Relaxed structures from a DFT study of interstitial Si inside the layer in free-standing monolayer MoSi2N4

They can include metastable forms and reference structures, such as a clean host or a free molecule. Learned potentials proposed many of the starting structures, and made any amorphous part.

A slab (Mo36N144Si73, charge +1, net moment 1 μB), relaxed in HSE06:
253
Lattice="17.2989 0 0 -8.6494 14.9813 0 0 0 23" pbc="T T F"
N 15.828 0.845 7.945
N -0.004 3.404 7.936
N -5.701 13.274 7.928
N 5.697 13.276 7.909
N 8.646 13.281 7.937
N 1.437 0.829 8.011
N 4.323 0.827 8.06
N 7.205 0.831 8.066
N 10.086 0.832 8.064
N 12.963 0.829 8.052
N 2.877 3.33 8.061
N 5.762 3.327 8.066
N 8.647 3.329 8.063
N 11.531 3.329 8.065
N 14.413 3.339 8.057
N -1.446 5.846 8.062
N 1.443 5.844 8.061
N 4.323 5.824 8.066
N 7.206 5.824 8.063
N 10.089 5.825 8.063
N 12.973 5.828 8.067
N -2.882 8.323 8.066
N 0 8.327 8.063
N 2.881 8.322 8.065
N 5.763 8.318 8.064
N 8.649 8.321 8.064
N 11.534 8.32 8.067
N -4.309 10.805 8.061
N -1.437 10.817 8.062
N 1.436 10.816 8.06
N 4.308 10.805 8.056
N 7.199 10.811 8.052
N 10.099 10.812 8.056
N -2.866 13.309 8.059
N -0.002 13.315 8.064
N 2.862 13.309 8.055
Si 7.145 14.109 8.349
Si -0.024 1.741 8.37
Si -7.153 14.087 8.366
Si 2.889 1.668 8.547
Si 14.398 1.671 8.526
Si -1.447 4.187 8.536
Si 1.441 4.183 8.537
Si -5.746 11.635 8.532
Si 2.873 11.646 8.55
Si 5.745 11.641 8.522
Si 8.647 11.632 8.523
Si -4.306 14.136 8.534
Si 4.305 14.136 8.522
Si 5.766 1.663 8.557
Si 8.646 1.666 8.555
Si 11.525 1.665 8.553
Si 4.323 4.162 8.558
Si 7.206 4.16 8.555
Si 10.088 4.161 8.555
Si 12.969 4.166 8.557
Si -2.888 6.665 8.559
Si 0 6.669 8.556
Si 2.885 6.663 8.558
Si 5.766 6.655 8.555
Si 8.648 6.655 8.555
Si 11.53 6.656 8.557
Si -4.321 9.148 8.559
Si 4.32 9.148 8.556
Si 7.204 9.148 8.553
Si 10.093 9.148 8.556
Si -1.44 9.156 8.556
Si 1.44 9.155 8.555
Si -2.873 11.646 8.555
Si 0 11.651 8.554
Si -1.436 14.148 8.558
Si 1.434 14.148 8.555
N -0.026 1.916 10.136
N -7.002 13.994 10.125
N 7 14.023 10.089
Mo 0.015 0.008 10.343
N 2.882 1.664 10.285
N 5.762 1.662 10.294
N 8.649 1.666 10.292
N 11.535 1.664 10.29
N 14.417 1.667 10.272
N -1.444 4.181 10.283
N 1.44 4.174 10.281
N 4.32 4.16 10.295
N 7.206 4.16 10.292
N 10.091 4.161 10.291
N 12.975 4.161 10.294
N -2.885 6.661 10.296
N 0 6.663 10.293
N 2.884 6.66 10.295
N 5.767 6.657 10.292
N 8.649 6.658 10.291
N 11.531 6.657 10.293
N -4.323 9.152 10.295
N -1.441 9.156 10.293
N 1.442 9.156 10.291
N 4.326 9.155 10.292
N 7.209 9.158 10.29
N 10.091 9.157 10.293
N -5.751 11.64 10.281
N -2.878 11.65 10.292
N 5.757 11.649 10.271
N 0.001 11.652 10.291
N 2.881 11.651 10.287
N 8.652 11.654 10.271
N -4.315 14.141 10.279
N -1.44 14.149 10.294
N 4.318 14.143 10.27
N 1.442 14.151 10.292
Mo 2.897 -0.001 11.514
Mo 8.651 0.002 11.522
Mo -1.452 2.52 11.514
Mo 1.449 2.511 11.517
Mo 4.321 2.495 11.524
Mo 7.206 2.496 11.522
Mo 10.092 2.496 11.521
Mo 12.978 2.494 11.519
Mo -2.881 4.998 11.524
Mo 0 5.001 11.524
Mo 2.878 4.996 11.524
Mo 5.765 4.993 11.523
Mo 8.648 4.993 11.522
Mo 11.532 4.993 11.523
Mo -1.441 7.494 11.524
Mo 1.443 7.494 11.524
Mo 4.327 7.491 11.522
Mo 7.208 7.492 11.521
Mo 10.09 7.491 11.522
Mo 12.973 7.49 11.525
Mo -5.762 9.987 11.523
Mo -2.88 9.986 11.524
Mo 0.001 9.989 11.523
Mo 2.884 9.988 11.52
Mo 5.767 9.994 11.517
Mo 8.649 9.993 11.518
Mo -7.192 12.467 11.511
Mo -4.318 12.481 11.522
Mo -1.438 12.484 11.523
Mo 1.442 12.485 11.52
Mo 4.324 12.484 11.514
Mo 7.203 12.486 11.499
Mo -2.884 14.976 11.522
Mo 2.889 14.978 11.517
Mo 5.765 14.979 11.499
Si 0.006 0.005 12.534
N 11.538 1.662 12.748
N 14.43 1.66 12.747
N 4.328 9.158 12.748
N 7.209 9.162 12.747
N 10.089 9.159 12.75
N 2.885 11.653 12.749
N 5.77 11.667 12.749
N 8.653 11.67 12.745
N 4.34 14.145 12.749
N 1.445 14.151 12.748
N 2.875 1.66 12.754
N 5.763 1.662 12.751
N 8.65 1.666 12.752
N -1.436 4.164 12.761
N 1.435 4.162 12.762
N 4.321 4.16 12.752
N 7.207 4.161 12.753
N 10.091 4.16 12.753
N 12.976 4.159 12.75
N -2.884 6.66 12.753
N 0.001 6.663 12.755
N 2.885 6.661 12.752
N 5.768 6.659 12.752
N 8.649 6.659 12.753
N 11.53 6.657 12.753
N -4.324 9.154 12.753
N -1.44 9.157 12.755
N 1.444 9.158 12.753
N -5.761 11.657 12.759
N -2.879 11.651 12.754
N 0.003 11.653 12.753
N -4.329 14.143 12.76
N -1.44 14.15 12.751
N -0.001 1.692 12.923
N -7.185 14.136 12.921
N 7.19 14.14 12.917
Si 2.885 1.666 14.501
Si 5.768 1.665 14.488
Si 8.65 1.667 14.489
Si 11.532 1.666 14.485
Si 14.418 1.665 14.496
Si -1.442 4.177 14.505
Si 1.444 4.177 14.505
Si 4.326 4.163 14.489
Si 7.208 4.162 14.49
Si 10.091 4.162 14.49
Si 12.973 4.163 14.487
Si -2.885 6.663 14.49
Si 0.002 6.667 14.492
Si 2.887 6.664 14.489
Si 5.769 6.658 14.489
Si 8.649 6.658 14.49
Si 11.531 6.658 14.49
Si -4.322 9.152 14.489
Si -1.439 9.157 14.492
Si 1.444 9.158 14.49
Si 4.325 9.153 14.485
Si 7.209 9.155 14.485
Si 10.091 9.154 14.487
Si -5.753 11.645 14.504
Si -2.875 11.65 14.491
Si 5.758 11.647 14.494
Si 0.003 11.653 14.49
Si 2.88 11.651 14.486
Si 8.651 11.655 14.495
Si -4.311 14.144 14.503
Si 4.316 14.145 14.494
Si -1.435 14.15 14.488
Si 1.44 14.151 14.484
Si 0.001 1.711 14.667
Si -7.167 14.127 14.666
Si 7.17 14.128 14.662
N 4.327 0.831 14.981
N 7.209 0.833 14.979
N 10.093 0.834 14.976
N 12.975 0.831 14.973
N 2.883 3.332 14.982
N 5.766 3.329 14.979
N 8.65 3.33 14.981
N 11.534 3.329 14.978
N 14.417 3.331 14.978
N -1.443 5.839 14.983
N 1.446 5.839 14.983
N 4.326 5.827 14.979
N 7.209 5.826 14.981
N 10.091 5.826 14.981
N 12.974 5.826 14.979
N -2.882 8.324 14.982
N 0.002 8.328 14.984
N 2.886 8.326 14.979
N 5.768 8.324 14.976
N 8.65 8.325 14.978
N 11.532 8.324 14.979
N -4.315 10.813 14.981
N -1.436 10.82 14.983
N 1.443 10.821 14.981
N 4.32 10.815 14.974
N 7.208 10.822 14.972
N 10.093 10.821 14.976
N -2.87 13.314 14.982
N 0.003 13.318 14.978
N 2.876 13.316 14.974
N 1.456 0.841 15.091
N 15.844 0.84 15.09
N 0 3.383 15.071
N -5.72 13.291 15.07
N 5.723 13.292 15.063
N 8.65 13.302 15.089

A slab (Mo36N144Si73, net moment 2 μB), relaxed in HSE06:
253
Lattice="17.2989 0 0 -8.6494 14.9813 0 0 0 23" pbc="T T F"
N 1.469 0.848 7.932
N 15.831 0.848 7.933
N 0 3.403 7.907
N -5.703 13.28 7.908
N 5.703 13.28 7.908
N 8.65 13.285 7.932
N 4.334 0.829 8.045
N 12.965 0.829 8.046
N 2.884 3.339 8.045
N 14.414 3.339 8.045
N -1.445 5.846 8.047
N 1.445 5.846 8.048
N -4.31 10.807 8.047
N 4.309 10.807 8.048
N 7.2 10.814 8.046
N 10.099 10.814 8.045
N -2.865 13.31 8.047
N 2.864 13.31 8.048
N 7.21 0.832 8.056
N 10.089 0.832 8.056
N 5.766 3.329 8.056
N 8.649 3.33 8.054
N 11.533 3.329 8.056
N 4.326 5.828 8.056
N 7.208 5.826 8.054
N 10.091 5.826 8.054
N 12.973 5.828 8.056
N -2.882 8.324 8.054
N 0 8.328 8.051
N 2.882 8.323 8.054
N 5.765 8.321 8.056
N 8.65 8.323 8.056
N 11.534 8.321 8.056
N -1.437 10.817 8.051
N 1.437 10.817 8.051
N 0 13.316 8.054
Si 0.001 1.726 8.368
Si -7.156 14.119 8.369
Si 7.156 14.118 8.369
Si 2.891 1.669 8.521
Si 14.408 1.67 8.522
Si -1.437 4.179 8.522
Si 1.437 4.179 8.522
Si 0 6.668 8.548
Si -1.441 9.156 8.549
Si 1.441 9.156 8.549
Si -5.749 11.647 8.522
Si -2.875 11.648 8.548
Si 2.875 11.647 8.548
Si 5.749 11.647 8.523
Si 8.65 11.642 8.521
Si 0 11.651 8.549
Si -4.312 14.136 8.522
Si 4.312 14.136 8.523
Si 5.769 1.663 8.552
Si 8.649 1.666 8.552
Si 11.53 1.663 8.552
Si 4.325 4.165 8.552
Si 7.208 4.161 8.551
Si 10.091 4.162 8.551
Si 12.974 4.165 8.552
Si -2.885 6.663 8.552
Si 2.885 6.663 8.552
Si 5.767 6.658 8.552
Si 8.649 6.658 8.551
Si 11.532 6.658 8.552
Si -4.321 9.151 8.552
Si 4.321 9.151 8.552
Si 7.205 9.153 8.552
Si 10.094 9.154 8.552
Si -1.437 14.148 8.552
Si 1.436 14.148 8.552
N 0 1.915 10.1
N -6.992 14.025 10.101
N 6.992 14.024 10.1
N 2.886 1.666 10.268
N 5.765 1.663 10.286
N 8.649 1.666 10.286
N 11.534 1.663 10.286
N 14.413 1.666 10.268
N -1.441 4.176 10.268
N 1.441 4.176 10.268
N 4.322 4.162 10.286
N 7.207 4.161 10.285
N 10.092 4.161 10.285
N 12.977 4.162 10.286
N -2.884 6.661 10.286
N 0 6.663 10.283
N 2.884 6.66 10.286
N 5.767 6.658 10.286
N 8.649 6.659 10.285
N 11.532 6.658 10.286
N -4.323 9.154 10.286
N -1.441 9.156 10.284
N 1.441 9.156 10.284
N 4.323 9.153 10.287
N 7.207 9.157 10.286
N 10.092 9.157 10.286
N -5.754 11.646 10.268
N -2.879 11.65 10.283
N 2.879 11.65 10.283
N 5.753 11.645 10.268
N 8.649 11.649 10.268
N 0 11.651 10.284
N -4.313 14.141 10.268
N -1.439 14.149 10.286
N 1.439 14.149 10.286
N 4.313 14.141 10.268
Mo -0.001 0.001 10.381
Mo 2.897 0.003 11.502
Mo 8.649 0.001 11.516
Mo 14.402 0.003 11.502
Mo 1.451 2.508 11.502
Mo 4.321 2.495 11.513
Mo 7.207 2.496 11.515
Mo 10.092 2.496 11.515
Mo 12.978 2.495 11.513
Mo 15.848 2.508 11.502
Mo -2.877 4.996 11.514
Mo 0 4.997 11.512
Mo 2.877 4.996 11.514
Mo 5.765 4.993 11.515
Mo 8.649 4.994 11.516
Mo 11.534 4.993 11.515
Mo -4.325 7.49 11.516
Mo -1.442 7.493 11.515
Mo 1.442 7.493 11.515
Mo 4.325 7.49 11.516
Mo 7.208 7.492 11.515
Mo 10.091 7.492 11.515
Mo -5.762 9.992 11.514
Mo -2.881 9.986 11.515
Mo 0 9.988 11.515
Mo 2.881 9.986 11.515
Mo 5.762 9.992 11.514
Mo 8.649 9.991 11.513
Mo -4.322 12.483 11.512
Mo -1.44 12.483 11.515
Mo 1.439 12.483 11.515
Mo 4.322 12.483 11.512
Mo 7.204 12.47 11.502
Mo 10.095 12.471 11.502
Mo -2.885 14.975 11.514
Mo 2.885 14.975 11.514
Si 0 0 12.547
N 2.877 1.661 12.745
N 5.763 1.662 12.742
N 8.649 1.666 12.746
N 11.536 1.662 12.742
N 14.422 1.661 12.744
N 4.321 4.16 12.742
N 7.207 4.161 12.746
N 10.092 4.161 12.746
N 12.978 4.16 12.742
N -2.883 6.659 12.744
N 0 6.661 12.746
N 2.883 6.659 12.744
N 5.767 6.658 12.746
N 8.649 6.659 12.746
N 11.532 6.658 12.746
N -4.324 9.155 12.744
N -1.441 9.156 12.747
N 1.441 9.156 12.747
N 4.324 9.155 12.744
N 7.207 9.159 12.742
N 10.092 9.159 12.742
N -2.881 11.651 12.746
N 0 11.652 12.747
N 2.881 11.651 12.746
N 8.65 11.659 12.745
N -1.441 14.149 12.744
N 1.441 14.149 12.744
N -1.433 4.161 12.752
N 1.433 4.16 12.752
N -5.763 11.66 12.751
N 5.763 11.66 12.752
N -4.33 14.143 12.751
N 4.33 14.143 12.751
N 0 1.692 12.918
N -7.184 14.135 12.919
N 7.185 14.135 12.918
Si 2.882 1.664 14.487
Si 5.766 1.664 14.476
Si 8.649 1.666 14.48
Si 11.532 1.664 14.476
Si 14.417 1.664 14.487
Si -1.441 4.174 14.491
Si 1.441 4.174 14.49
Si 4.324 4.162 14.476
Si 7.208 4.161 14.48
Si 10.091 4.161 14.48
Si 12.975 4.162 14.476
Si -2.885 6.662 14.478
Si 0 6.664 14.48
Si 2.885 6.662 14.478
Si 5.767 6.658 14.48
Si 8.649 6.659 14.48
Si 11.532 6.658 14.48
Si -4.323 9.152 14.478
Si -1.441 9.156 14.481
Si 1.441 9.156 14.481
Si 4.323 9.152 14.478
Si 7.207 9.155 14.476
Si 10.092 9.155 14.476
Si -5.755 11.646 14.49
Si -2.878 11.649 14.479
Si 2.878 11.649 14.479
Si 5.755 11.646 14.49
Si 0 11.652 14.481
Si 8.649 11.653 14.487
Si -4.314 14.142 14.49
Si -1.438 14.149 14.478
Si 1.438 14.149 14.478
Si 4.314 14.142 14.49
Si 0 1.709 14.654
Si -7.169 14.127 14.654
Si 7.169 14.127 14.654
N 4.326 0.83 14.976
N 7.208 0.833 14.975
N 10.091 0.833 14.975
N 12.973 0.83 14.976
N 2.882 3.332 14.976
N 5.765 3.328 14.974
N 8.649 3.33 14.978
N 11.534 3.329 14.974
N 14.417 3.332 14.976
N -1.444 5.838 14.977
N 1.444 5.838 14.977
N 4.325 5.826 14.975
N 7.208 5.826 14.978
N 10.091 5.826 14.978
N 12.974 5.826 14.975
N -2.883 8.323 14.977
N 0 8.326 14.979
N 2.883 8.323 14.977
N 5.766 8.323 14.975
N 8.649 8.324 14.974
N 11.532 8.323 14.975
N -4.316 10.812 14.977
N -1.439 10.818 14.979
N 1.439 10.818 14.979
N 4.316 10.812 14.977
N 7.205 10.819 14.975
N 10.094 10.819 14.976
N -2.872 13.313 14.977
N 0 13.317 14.977
N 2.872 13.313 14.977
N 1.457 0.841 15.092
N 15.842 0.842 15.093
N 0 3.383 15.069
N -5.72 13.29 15.068
N 5.72 13.29 15.068
N 8.65 13.299 15.092

A slab (Mo36N144Si73, charge -1, net moment 1 μB), relaxed in r2SCAN+rVV10:
253
Lattice="17.3378 0 0 -8.6689 15.015 0 0 0 23" pbc="T T F"
N 15.868 0.843 7.928
N 1.51 0.872 7.878
N 0.005 3.389 7.923
N -5.733 13.325 7.923
N 5.696 13.299 7.866
N 8.664 13.32 7.927
N 4.357 0.834 8.043
N 12.996 0.828 8.044
N 14.448 3.342 8.045
N 2.9 3.357 8.043
N -1.448 5.852 8.046
N 1.446 5.855 8.047
N -4.325 10.835 8.046
N 1.433 10.838 8.049
N 4.31 10.826 8.042
N 7.214 10.841 8.044
N 10.119 10.842 8.045
N -2.876 13.341 8.047
N 2.861 13.335 8.042
N 7.231 0.834 8.056
N 10.113 0.833 8.057
N 5.784 3.34 8.058
N 8.672 3.338 8.056
N 11.561 3.335 8.057
N 4.338 5.846 8.056
N 7.226 5.841 8.056
N 10.114 5.84 8.056
N 13.002 5.839 8.057
N -2.892 8.341 8.054
N -0.004 8.344 8.05
N 2.885 8.339 8.054
N 5.778 8.342 8.057
N 8.668 8.345 8.058
N 11.558 8.341 8.057
N -1.445 10.84 8.05
N -0.005 13.344 8.054
Si 0.028 1.689 8.407
Si 7.156 14.141 8.36
Si -7.193 14.195 8.408
Si 2.908 1.679 8.51
Si 14.449 1.666 8.526
Si -1.432 4.175 8.525
Si 1.439 4.179 8.527
Si -5.769 11.688 8.525
Si 2.875 11.67 8.548
Si 5.754 11.674 8.516
Si 8.667 11.68 8.526
Si -4.33 14.172 8.527
Si 4.318 14.161 8.516
Si 5.787 1.668 8.558
Si 8.672 1.669 8.557
Si 11.561 1.664 8.557
Si 4.338 4.178 8.558
Si 7.227 4.173 8.557
Si 10.117 4.171 8.556
Si 13.008 4.17 8.557
Si -2.889 6.674 8.556
Si -0.002 6.677 8.551
Si 2.888 6.675 8.556
Si 5.781 6.676 8.557
Si 8.67 6.677 8.556
Si 11.559 6.674 8.557
Si -4.334 9.176 8.556
Si -1.447 9.175 8.553
Si 1.44 9.173 8.552
Si 4.327 9.17 8.556
Si 7.221 9.18 8.557
Si 10.115 9.181 8.557
Si -2.888 11.676 8.551
Si -0.005 11.676 8.552
Si -1.445 14.18 8.556
Si 1.436 14.178 8.556
N 0.002 1.902 10.122
N 6.93 14.011 10.066
N -7.022 14.067 10.123
N 2.895 1.672 10.26
N 5.783 1.667 10.29
N 8.672 1.67 10.289
N 11.563 1.665 10.289
N 14.456 1.663 10.27
N -1.441 4.185 10.267
N 1.447 4.186 10.271
N 4.335 4.175 10.29
N 7.227 4.173 10.289
N 10.117 4.171 10.289
N 13.009 4.167 10.29
N -2.89 6.674 10.288
N -0.001 6.677 10.285
N 2.89 6.675 10.288
N 5.782 6.675 10.289
N 8.67 6.677 10.289
N 11.559 6.674 10.289
N -4.334 9.176 10.288
N -1.446 9.175 10.286
N 1.441 9.174 10.285
N 4.329 9.172 10.288
N 7.223 9.182 10.289
N 10.113 9.183 10.29
N -5.766 11.675 10.267
N -2.887 11.676 10.285
N -0.004 11.676 10.285
N 2.877 11.671 10.282
N 5.752 11.662 10.262
N 8.668 11.688 10.27
N -4.321 14.176 10.271
N -1.444 14.18 10.288
N 1.438 14.179 10.288
N 4.307 14.165 10.262
Mo 8.59 14.971 10.369
Mo 2.899 0.013 11.516
Mo 8.668 0 11.532
Mo -1.434 2.516 11.519
Mo 1.461 2.505 11.516
Mo 4.333 2.502 11.528
Mo 7.226 2.503 11.532
Mo 10.119 2.501 11.532
Mo 13.015 2.494 11.53
Mo -2.879 5.003 11.53
Mo -0.001 5.006 11.528
Mo 2.882 5.007 11.53
Mo 5.78 5.006 11.532
Mo 8.672 5.007 11.532
Mo 11.563 5.003 11.532
Mo -4.334 7.508 11.531
Mo -1.445 7.509 11.531
Mo 1.443 7.508 11.531
Mo 4.334 7.507 11.532
Mo 7.225 7.513 11.532
Mo 10.114 7.513 11.532
Mo -5.776 10.02 11.53
Mo -2.889 10.009 11.531
Mo -0.003 10.009 11.531
Mo 2.883 10.007 11.531
Mo 5.77 10.016 11.529
Mo 8.667 10.025 11.53
Mo -7.208 12.515 11.519
Mo -4.335 12.511 11.528
Mo -1.445 12.511 11.531
Mo 1.438 12.509 11.53
Mo 4.322 12.505 11.526
Mo 7.199 12.509 11.508
Mo -2.892 15.008 11.53
Mo 2.89 15.005 11.529
Mo 5.764 14.995 11.508
Si 0.006 0.004 12.516
N 2.891 1.669 12.779
N 5.779 1.666 12.772
N 8.671 1.669 12.775
N 11.565 1.663 12.772
N 14.461 1.656 12.773
N -1.435 4.169 12.785
N 1.439 4.168 12.78
N 4.332 4.172 12.772
N 7.226 4.172 12.776
N 10.117 4.17 12.776
N 13.01 4.166 12.772
N -2.889 6.673 12.774
N -0.001 6.676 12.775
N 2.889 6.674 12.774
N 5.781 6.675 12.775
N 8.67 6.677 12.776
N 11.559 6.674 12.775
N -4.334 9.177 12.774
N -1.446 9.176 12.777
N 1.441 9.175 12.777
N 4.331 9.175 12.774
N 7.222 9.185 12.772
N 10.113 9.185 12.772
N -5.776 11.688 12.785
N -2.888 11.677 12.775
N -0.003 11.676 12.777
N 2.88 11.673 12.776
N 5.768 11.685 12.782
N 8.665 11.695 12.774
N -4.34 14.178 12.779
N -1.445 14.18 12.774
N 1.442 14.178 12.774
N 4.335 14.168 12.782
N 0.01 1.687 12.949
N -7.203 14.18 12.949
N 7.208 14.172 12.95
Si 2.889 1.668 14.517
Si 5.779 1.668 14.502
Si 8.67 1.669 14.507
Si 11.562 1.665 14.503
Si 14.454 1.664 14.508
Si -1.443 4.18 14.52
Si 1.444 4.181 14.515
Si 4.334 4.172 14.502
Si 7.225 4.171 14.507
Si 10.116 4.17 14.507
Si 13.007 4.168 14.503
Si -2.891 6.675 14.505
Si -0.001 6.677 14.507
Si 2.89 6.676 14.505
Si 5.78 6.675 14.507
Si 8.669 6.676 14.507
Si 11.558 6.673 14.506
Si -4.334 9.174 14.505
Si -1.446 9.176 14.508
Si 1.443 9.175 14.508
Si 4.332 9.174 14.505
Si 7.223 9.181 14.503
Si 10.113 9.18 14.503
Si -5.771 11.675 14.519
Si -2.887 11.676 14.507
Si -0.002 11.677 14.508
Si 2.883 11.675 14.508
Si 5.768 11.675 14.517
Si 8.668 11.686 14.508
Si -4.327 14.176 14.515
Si -1.443 14.181 14.505
Si 1.442 14.18 14.505
Si 4.326 14.173 14.517
Si 0.002 1.706 14.675
Si -7.19 14.164 14.675
Si 7.191 14.162 14.675
N 4.339 0.833 15.01
N 7.226 0.835 15.007
N 10.114 0.834 15.006
N 13.002 0.831 15.008
N 2.891 3.342 15.01
N 5.779 3.337 15.006
N 8.67 3.337 15.01
N 11.56 3.335 15.006
N 14.449 3.338 15.01
N 4.335 5.841 15.007
N 7.225 5.84 15.01
N 10.113 5.839 15.009
N 13.003 5.838 15.006
N -1.448 5.85 15.012
N 1.447 5.85 15.009
N -2.891 8.341 15.009
N -0.002 8.344 15.012
N 2.888 8.342 15.009
N 5.779 8.343 15.006
N 8.668 8.344 15.006
N 11.557 8.342 15.006
N -4.327 10.836 15.011
N -1.444 10.842 15.012
N 1.44 10.842 15.012
N 4.324 10.836 15.011
N 7.22 10.845 15.008
N 10.115 10.845 15.01
N -2.879 13.343 15.009
N -0.001 13.346 15.009
N 2.877 13.342 15.01
N 1.465 0.846 15.134
N 15.878 0.844 15.132
N 0.001 3.388 15.1
N -5.735 13.323 15.099
N 5.734 13.321 15.101
N 8.67 13.329 15.132
